Relaxed point defects in Ru4Ga3MgB8O24 (R-3)

Each is one defect in a periodic cell, named by the atoms that it adds and removes. Nearby atoms may have rearranged, and its site needn't be the most stable one. Unless it was free, the lattice is the bulk crystal's, which may come from another functional.

One O vacancy (B16Ga6Mg2O47Ru8, net moment 8 μB), relaxed in r2SCAN:
79
Lattice="4.6292 8.018 0 4.6292 -8.018 0 0 26.7267 -9.6446" pbc="T T T"
O 3.716 25.502 -8.582
O 6.25 18.6 -8.483
O 3.887 22.588 -8.483
O 1.729 24.245 -8.473
O 6.3 24.172 -8.526
B 6.969 25.363 -8.469
B 2.368 25.455 -8.529
O 6.27 26.55 -8.455
O 3.735 17.381 -8.425
O 3.951 20.198 -8.431
B 4.589 21.428 -8.431
O 1.348 21.45 -8.407
O 5.97 21.473 -8.366
O 3.972 28.172 -8.419
B 4.635 29.34 -8.318
O 8.445 22.494 -8.027
Mg 4.575 24.205 -7.386
Ru 4.771 16.133 -7.207
Ru 2.353 20.04 -7.207
Ru 6.933 20.011 -7.22
B 3.161 14.615 -6.673
O 3.014 15.862 -6.187
B 4.689 10.643 -6.001
O 5.347 11.868 -6.012
O 2.962 13.464 -6.011
O 5.674 14.732 -5.994
B 7.059 14.742 -5.965
O 7.728 15.921 -5.964
O 0.773 17.496 -6.001
O 5.45 17.621 -6.017
O 7.94 18.649 -6.011
O 3.294 18.664 -5.988
B 4.665 18.745 -5.965
O 3.124 21.557 -5.952
O 5.289 19.977 -5.947
Ga 2.352 9.35 -4.8
Ru 4.648 13.344 -4.798
Ga 2.322 17.341 -4.834
Ga 4.526 5.169 -4.606
O 6.001 7.963 -3.788
B 4.63 7.976 -3.698
O 8.527 9.174 -3.734
O 1.642 10.787 -3.658
B 4.611 16.039 -3.668
O 6.205 5.149 -3.637
O 3.97 6.765 -3.65
O 1.361 8.038 -3.644
O 3.919 9.145 -3.635
O 6.242 10.776 -3.633
B 2.288 11.973 -3.644
O 3.671 12.018 -3.619
B 6.916 11.965 -3.58
O 6.249 13.179 -3.593
O 3.945 14.82 -3.626
O 3.645 3.946 -3.539
Ru 2.303 6.67 -2.407
Ru 6.919 6.68 -2.447
Ru 4.589 10.669 -2.418
Mg 4.624 2.62 -2.349
B 4.58 -2.651 -1.211
O 5.262 -1.46 -1.213
O 3.013 0.201 -1.232
B 6.906 1.329 -1.167
B 2.301 1.374 -1.166
O 7.579 2.529 -1.158
O 0.651 4.181 -1.215
O 7.841 5.327 -1.205
O 5.289 6.539 -1.224
O 2.993 8.16 -1.221
O 5.544 9.35 -1.228
O 5.551 1.302 -1.122
O 2.946 2.57 -1.053
O 3.243 5.319 -1.133
B 4.625 5.321 -1.123
O 5.295 4.149 -1.018
Ga 6.81 -3.985 -0.082
Ga 4.649 0.02 -0.044
Ga 6.937 4.013 0.001
Ru 4.618 8.028 -0.015
